Relaxed structures from a DFT study of Ru on Al's site in Al2O3 (R-3c)

They can include metastable forms and reference structures, such as a clean host or a free molecule. Learned potentials proposed many of the starting structures, and made any amorphous part.

A periodic cell (Al75O114Ru, charge -1), relaxed in r2SCAN:
190
Lattice="4.7594 10.9914 -4.332 7.1392 -9.6175 -4.332 -11.8986 -1.3739 -4.332" pbc="T T T"
O -0.728 -1.487 -11.913
O 1.642 0.103 -11.919
O -0.92 1.376 -11.914
Al -0.006 -0.001 -11.067
Al 0 -2.75 -10.589
Al 2.373 1.346 -10.613
Al -2.376 1.377 -10.582
O 3.185 2.776 -9.866
O 0.811 4.097 -9.866
O -1.651 -5.383 -9.761
O -3.839 -4.12 -9.754
O 0.926 -4.124 -9.754
O -1.653 -2.858 -9.752
O -1.461 -0.007 -9.751
O 3.298 -0.017 -9.756
O 0.727 1.253 -9.751
O -1.665 5.395 -9.756
O 3.108 -2.861 -9.747
O -4.03 -1.266 -9.745
O 0.727 -1.269 -9.746
O 5.486 -1.261 -9.745
O -4.022 1.258 -9.736
O 5.492 1.258 -9.744
O -1.657 2.857 -9.744
O -3.836 4.122 -9.745
Al -4.757 -5.498 -8.918
Al -0.004 -5.498 -8.918
Al -2.379 -1.376 -8.902
Al 2.377 -1.377 -8.903
Al 7.133 -1.364 -8.896
Al -4.749 2.747 -8.896
Al 0.021 2.755 -8.892
Al 4.741 2.763 -8.892
Al -2.382 6.873 -8.903
Ru 2.379 4.122 -8.509
Al -4.76 -8.239 -8.425
Al -2.377 -4.124 -8.425
Al 2.382 -4.124 -8.425
Al -4.761 -0.002 -8.421
Al -0.003 0.006 -8.416
Al 4.757 0.006 -8.426
Al 9.52 -0.001 -8.421
Al -2.374 4.12 -8.426
Al -4.763 8.242 -8.425
O -0.918 -9.644 -7.617
O -3.107 -8.362 -7.609
O -0.725 -6.753 -7.609
O -5.514 -6.749 -7.617
O -3.31 -5.495 -7.609
O 1.468 -5.499 -7.587
O -5.492 -4.223 -7.587
O -0.709 -4.217 -7.617
O 4.03 -4.232 -7.581
O -3.108 -2.64 -7.582
O 1.653 -2.644 -7.582
O 6.405 -2.636 -7.571
O -5.684 -1.375 -7.581
O -0.924 -1.375 -7.581
O 3.84 -1.376 -7.582
O 8.598 -1.368 -7.574
O -3.118 -0.121 -7.576
O 1.65 -0.133 -7.576
O 6.409 -0.116 -7.576
O -5.485 1.48 -7.574
O -0.777 1.458 -7.581
O 4.032 1.478 -7.582
O 8.801 1.482 -7.576
O 6.264 2.72 -7.581
O -3.306 2.75 -7.576
O -5.486 4.014 -7.571
O -0.737 4.012 -7.582
O 8.791 4.009 -7.581
O -7.866 5.606 -7.583
O -3.112 5.605 -7.582
O -5.681 6.869 -7.581
O -0.941 6.881 -7.576
O -3.117 8.133 -7.582
O 1.359 2.613 -7.521
O 4.196 3.993 -7.521
O 1.582 5.759 -7.521
Al -7.139 -6.871 -6.741
Al -2.38 -6.87 -6.735
Al 2.383 -6.874 -6.735
Al -4.758 -2.743 -6.735
Al -0.002 -2.748 -6.741
Al 4.757 -2.746 -6.74
Al 9.518 -2.748 -6.743
Al -7.139 1.374 -6.743
Al -2.393 1.366 -6.738
Al 2.385 1.364 -6.738
Al 7.151 1.367 -6.738
Al -4.758 5.496 -6.74
Al -0.012 5.496 -6.738
Al 4.764 5.505 -6.738
Al -2.379 9.619 -6.741
Al -4.781 -5.477 -6.281
Al 0.027 -5.487 -6.281
Al 4.76 -5.495 -6.257
Al -7.142 -1.374 -6.257
Al 2.376 -1.378 -6.257
Al 7.137 -1.376 -6.255
Al -9.52 2.748 -6.272
Al -4.76 2.75 -6.255
Al -2.382 6.874 -6.257
Al 7.143 6.869 -6.257
Al 2.374 -9.616 -6.25
Al -2.38 -1.379 -6.25
Al -0.001 2.725 -6.25
Al 4.779 2.759 -6.25
Al 2.359 6.881 -6.25
O -1.618 -5.5 -5.534
O 3.115 -8.131 -5.419
O 0.93 -6.866 -5.419
O 5.68 -6.871 -5.42
O 3.114 -5.605 -5.414
O 7.866 -5.608 -5.429
O -8.792 -4.01 -5.415
O -4.039 -4.005 -5.419
O 0.744 -4.005 -5.424
O 5.487 -4.005 -5.422
O -6.223 -2.744 -5.414
O -1.457 -2.742 -5.412
O 3.303 -2.747 -5.415
O -8.795 -1.488 -5.422
O -4.036 -1.48 -5.419
O 0.728 -1.488 -5.413
O 5.487 -1.482 -5.413
O -6.409 0.112 -5.42
O -1.66 0.105 -5.404
O 3.109 0.104 -5.414
O -8.597 1.373 -5.429
O -3.842 1.375 -5.413
O 0.911 1.352 -5.377
O 5.685 1.372 -5.41
O -6.409 2.636 -5.422
O -1.655 2.633 -5.41
O 3.11 2.629 -5.415
O -4.027 4.232 -5.413
O 0.721 4.235 -5.415
O 5.512 4.235 -5.377
O -1.465 5.499 -5.414
O 3.307 5.501 -5.415
O 0.715 6.778 -5.377
O 5.494 6.762 -5.414
O 3.107 8.359 -5.41
O 0.92 9.628 -5.404
Al 4.76 -8.242 -4.57
Al -2.385 -4.145 -4.56
Al 2.383 -4.122 -4.571
Al -9.519 0.003 -4.586
Al -4.762 0 -4.57
Al -0.007 -0.01 -4.564
Al 4.757 0.002 -4.573
Al -2.377 4.122 -4.573
Al 2.379 4.122 -4.601
Al 4.757 8.24 -4.573
Al 2.375 -6.875 -4.084
Al -0.006 -2.753 -4.095
Al -4.753 -2.749 -4.084
Al 4.759 -2.745 -4.093
Al -7.144 1.372 -4.093
Al -2.381 1.376 -4.089
Al 2.37 1.372 -4.093
Al 0.002 5.504 -4.093
Al 4.765 5.489 -4.093
O 1.65 -2.856 -3.25
O 4.028 1.261 -3.251
O 1.648 2.86 -3.253
O -0.923 4.124 -3.251
O 3.837 4.119 -3.253
O 1.652 5.385 -3.253
O 1.669 -5.374 -3.244
O -0.918 -4.117 -3.25
O 3.841 -4.116 -3.25
O -3.109 -2.804 -3.249
O -5.489 -1.261 -3.249
O -0.726 -1.261 -3.244
O 4.029 -1.263 -3.25
O -3.306 0.012 -3.244
O 1.459 -0.005 -3.239
O -5.492 1.263 -3.25
O -0.736 1.261 -3.242
O -3.109 2.861 -3.249
Al -2.381 -1.359 -2.406
Al 2.378 -1.376 -2.408
Al -0.001 2.747 -2.412
Al 0.002 -0.001 -1.923
O 0.919 -1.377 -1.081
O -1.649 -0.109 -1.081
O 0.727 1.483 -1.09
